Relaxed structures: Fm-3m Ag(100) on Fm-3m RbH(100)

2 cells of Ag(100) on 1 of RbH(100), with [010] along [011]; the film is strained by +3.2% and +3.2% in the plane and −4.5% along its normal. The learned potential PET-MAD placed the film on the substrate, for up to three pairs of terminations. DFT then relaxed up to 6 Å on each side of the interface, with the rest of the substrate held and the rest of the film rigid, and the same atoms of each slab alone.

The interface (12 Ag, 7 H and 7 Rb atoms), relaxed in r2SCAN+rVV10:
26
Lattice="4.2148 0 0 0 4.2148 0 0 0 44.8" pbc="T T F"
Rb 4.214 4.213 7.228
H 2.102 2.103 7.302
H 4.213 0.002 10.193
Rb 2.117 2.116 10.208
Rb 0 0 13.188
H 2.107 2.107 13.188
H 0 0 16.169
Rb 2.107 2.107 16.169
Rb 0 0 19.149
H 2.107 2.107 19.149
H 0.011 4.187 22.119
Rb 2.119 2.08 22.163
Rb 0.02 4.16 25.086
H 2.13 2.047 25.53
Ag 2.135 2.038 27.544
Ag 0.03 4.142 28.076
Ag 0.03 2.034 29.804
Ag 2.138 4.141 29.804
Ag 2.139 2.032 31.733
Ag 0.031 4.14 31.735
Ag 0.031 2.032 33.694
Ag 2.139 4.139 33.694
Ag 2.135 2.031 35.652
Ag 0.028 4.139 35.652
Ag 0.027 2.033 37.559
Ag 2.134 4.14 37.559

The slab of Fm-3m RbH(100) alone (7 H and 7 Rb atoms), relaxed in r2SCAN+rVV10:
14
Lattice="4.2148 0 0 0 4.2148 0 0 0 32" pbc="T T F"
H 2.102 2.103 7.14
Rb 4.214 4.213 7.066
H 4.213 0.002 10.031
Rb 2.117 2.116 10.046
Rb 0 0 13.026
H 2.107 2.107 13.026
H 0 0 16.006
Rb 2.107 2.107 16.006
Rb 0 0 18.987
H 2.107 2.107 18.987
Rb 2.132 2.082 21.949
H 0.02 4.19 21.969
H 2.129 2.077 24.849
Rb 0.023 4.184 24.934

The strained slab of Fm-3m Ag(100) alone (12 Ag atoms), relaxed in r2SCAN+rVV10:
12
Lattice="4.2148 0 0 0 4.2148 0 0 0 23.04" pbc="T T F"
Ag 2.142 2.029 6.693
Ag 0.034 4.136 6.693
Ag 0.035 2.028 8.604
Ag 2.142 4.136 8.604
Ag 2.143 2.028 10.526
Ag 0.035 4.135 10.526
Ag 0.036 2.028 12.49
Ag 2.143 4.135 12.49
Ag 2.14 2.027 14.449
Ag 0.033 4.134 14.449
Ag 0.032 2.029 16.355
Ag 2.139 4.136 16.355
